Relaxed crystal structures

Li2ZnGeSe4 (Pc), relaxed in r2SCAN:
{"group": "Pn", "cell": {"a": 8.266, "b": 6.886, "c": 6.593, "beta": 89.82}, "sites": [["Li", "2a", 0.25, 0.3286, 0], ["Li", "2a", 0.507, 0.845, -0.0063], ["Zn", "2a", 0.7584, 0.3197, 0.001], ["Ge", "2a", 0.0051, 0.8228, 0.0002], ["Se", "2a", 0.008, 0.8101, 0.3596], ["Se", "2a", 0.5, 0.8524, 0.3831], ["Se", "2a", 0.2702, 0.3392, 0.3849], ["Se", "2a", 0.7431, 0.3239, 0.3742]]}

Li2HgGeSe4 (Pc), relaxed in r2SCAN:
{"group": "Pn", "cell": {"a": 8.316, "b": 7.136, "c": 6.767, "beta": 89.45}, "sites": [["Li", "2a", 0.25, 0.3233, 0], ["Li", "2a", 0.5066, 0.8495, -0.0118], ["Hg", "2a", 0.7626, 0.319, 0.0018], ["Ge", "2a", 0.0067, 0.8236, -0.0033], ["Se", "2a", -0.0045, 0.8225, 0.3458], ["Se", "2a", 0.5181, 0.8685, 0.3685], ["Se", "2a", 0.2719, 0.3219, 0.3759], ["Se", "2a", 0.7442, 0.3336, 0.3958]]}

LiAsSe2 (Pnma), relaxed in r2SCAN:
{"group": "Pnma", "cell": {"a": 6.138, "b": 3.878, "c": 15.954}, "sites": [["Li", "4c", 0.7647, 0.75, 0.1726], ["As", "4c", 0.2763, 0.25, 0.0675], ["Se", "4c", 0.6611, 0.25, 0.0789], ["Se", "4c", 0.187, 0.75, 0.1665]]}

Li2WSe4 (I-42m), relaxed in r2SCAN:
{"group": "I-42m", "cell": {"a": 6.054, "c": 10.811}, "sites": [["W", "2a", 0, 0, 0], ["Li", "4d", 0, 0.5, 0.25], ["Se", "8i", 0.227, 0.227, 0.1174]]}

LiAsSe2 (R-3), relaxed in r2SCAN:
{"group": "R-3", "cell": {"a": 14.327, "c": 9.8}, "sites": [["Li", "18f", 0.3361, 0.2568, -0.0172], ["As", "18f", 0.1229, 0.1692, 0.3042], ["Se", "18f", 0.167, 0.044, 0.1871], ["Se", "18f", 0.2328, 0.3175, 0.1622]]}

Li3AsSe4 (Pmn21), relaxed in r2SCAN:
{"group": "Pmn2_1", "cell": {"a": 8.28, "b": 7.012, "c": 6.637}, "sites": [["Li", "2a", 0, 0.1472, 0], ["Li", "4b", 0.2423, 0.3153, 0.4862], ["As", "2a", 0, 0.8196, 0.4877], ["Se", "2a", 0, 0.131, 0.6077], ["Se", "2a", 0, 0.807, 0.1363], ["Se", "4b", 0.2305, 0.6635, 0.603]]}

Li4HgAs2Se8 (P-4), relaxed in r2SCAN:
{"group": "P-4", "cell": {"a": 5.881, "c": 10.818}, "sites": [["Hg", "1a", 0, 0, 0], ["Li", "1b", 0, 0, 0.5], ["Li", "1d", 0.5, 0.5, 0.5], ["Li", "2g", 0, 0.5, 0.7624], ["As", "2g", 0, 0.5, 0.2474], ["Se", "4h", 0.2539, 0.3095, 0.1159], ["Se", "4h", 0.2274, 0.7332, 0.3709]]}

Li3BAs2Se8 (P-4), relaxed in r2SCAN:
{"group": "P-4", "cell": {"a": 5.807, "c": 9.694}, "sites": [["B", "1a", 0, 0, 0], ["Li", "1b", 0, 0, 0.5], ["Li", "2g", 0, 0.5, 0.7445], ["As", "2g", 0, 0.5, 0.2439], ["Se", "4h", 0.2133, 0.237, 0.0953], ["Se", "4h", 0.2575, 0.6898, 0.3825]]}

Li3BAs2Se8 (I-4), relaxed in r2SCAN:
{"group": "I-4", "cell": {"a": 6.025, "c": 18.083}, "sites": [["B", "2a", 0, 0, 0], ["Li", "2d", 0, 0.5, 0.75], ["Li", "4e", 0, 0, 0.2291], ["As", "4f", 0, 0.5, 0.1176], ["Se", "8g", 0.2073, 0.2269, 0.0503], ["Se", "8g", 0.2723, 0.7136, 0.175]]}

Li3BAs2Se8 (P1), relaxed in r2SCAN:
{"group": "P1", "cell": {"a": 8.815, "b": 6.296, "c": 6.183, "alpha": 89.1, "beta": 91.81, "gamma": 89.61}, "sites": [["B", "1a", 0.25, 0.33, 0.49], ["As", "1a", 0.021, 0.8355, 0.4594], ["As", "1a", 0.48, 0.1768, 1.0107], ["Li", "1a", 0.7533, 0.3497, 0.5062], ["Li", "1a", 0.2467, 0.6825, 1.0003], ["Li", "1a", 0.7445, 0.7136, 0.9934], ["Se", "1a", 0.0578, 0.1905, 0.6034], ["Se", "1a", 0.248, 0.6425, 0.5911], ["Se", "1a", 0.4552, 0.218, 0.613], ["Se", "1a", 0.2459, 0.3103, 0.1525], ["Se", "1a", 0.786, 0.7576, 0.5868], ["Se", "1a", 0.4933, 0.829, 0.109], ["Se", "1a", 0.7141, 0.3199, 0.0838], ["Se", "1a", 0.0021, 0.83, 0.092]]}

Li5Hg2As3Se12 (I-4), relaxed in r2SCAN:
{"group": "I-4", "cell": {"a": 5.864, "c": 32.326}, "sites": [["As", "2a", 0, 0, 0], ["As", "4e", 0, 0, 0.3349], ["Li", "2b", 0, 0, 0.5], ["Li", "4e", 0, 0, 0.1619], ["Li", "2c", 0, 0.5, 0.25], ["Li", "2d", 0, 0.5, 0.75], ["Hg", "4f", 0, 0.5, 0.0819], ["Se", "8g", 0.2593, 0.1895, 0.0434], ["Se", "8g", 0.3091, 0.7547, 0.1211], ["Se", "8g", 0.7336, 0.7279, 0.2066]]}

Li5Hg2As3Se12 (I-4), relaxed in PBEsol:
{"group": "I-4", "cell": {"a": 5.802, "c": 31.462}, "sites": [["As", "2a", 0, 0, 0], ["As", "4e", 0, 0, 0.3365], ["Li", "2b", 0, 0, 0.5], ["Li", "4e", 0, 0, 0.1587], ["Li", "2c", 0, 0.5, 0.25], ["Li", "2d", 0, 0.5, 0.75], ["Hg", "4f", 0, 0.5, 0.0808], ["Se", "8g", 0.2699, 0.1817, 0.0454], ["Se", "8g", 0.316, 0.7639, 0.117], ["Se", "8g", 0.7386, 0.7309, 0.2059]]}

Li5Hg2As3Se12 (Pc), relaxed in r2SCAN:
{"group": "Pn", "cell": {"a": 24.652, "b": 6.896, "c": 6.58, "beta": 88.59}, "sites": [["As", "2a", 0, 0.8162, 0.49], ["As", "2a", 0.1662, 0.1689, 0.9961], ["As", "2a", 0.3354, 0.8271, 0.5099], ["Li", "2a", 0.0038, 0.126, 0.0117], ["Li", "2a", 0.169, 0.8448, 0.5073], ["Li", "2a", 0.3319, 0.1568, 0.003], ["Li", "2a", 0.4157, 0.308, 0.5146], ["Li", "2a", 0.4201, 0.668, 0.9888], ["Hg", "2a", 0.0906, 0.3327, 0.4886], ["Hg", "2a", 0.2448, 0.6618, 1.0007], ["Se", "2a", -0.0003, 0.1381, 0.6139], ["Se", "2a", 0.0092, 0.7761, 0.1436], ["Se", "2a", 0.0743, 0.6842, 0.6579], ["Se", "2a", -0.0786, 0.6733, 0.6233], ["Se", "2a", 0.1542, 0.8479, 0.1053], ["Se", "2a", 0.1821, 0.2008, 0.6419], ["Se", "2a", 0.0897, 0.3563, 0.0854], ["Se", "2a", 0.2394, 0.3033, 0.1658], ["Se", "2a", 0.3265, 0.1434, 0.6107], ["Se", "2a", 0.3362, 0.8152, 0.1482], ["Se", "2a", 0.2605, 0.6288, 0.5977], ["Se", "2a", 0.4149, 0.6724, 0.6062]]}

Li5Hg2As3Se12 (P-4), relaxed in r2SCAN:
{"group": "P-4", "cell": {"a": 5.694, "c": 17.363}, "sites": [["As", "1a", 0, 0, 0], ["As", "2e", 0, 0, 0.334], ["Li", "1c", 0.5, 0.5, 0], ["Li", "2f", 0.5, 0.5, 0.3277], ["Li", "2g", 0, 0.5, 0.5018], ["Hg", "2g", 0, 0.5, 0.1665], ["Se", "4h", 0.2612, 0.2051, 0.08], ["Se", "4h", 0.2577, 0.7987, 0.2517], ["Se", "4h", 0.2361, 0.2423, 0.4106]]}

Li3AsSe4 (P-43m), relaxed in r2SCAN:
{"group": "P-43m", "cell": {"a": 5.763}, "sites": [["As", "1a", 0, 0, 0], ["Li", "3c", 0, 0.5, 0.5], ["Se", "4e", 0.2342, 0.2342, 0.2342]]}
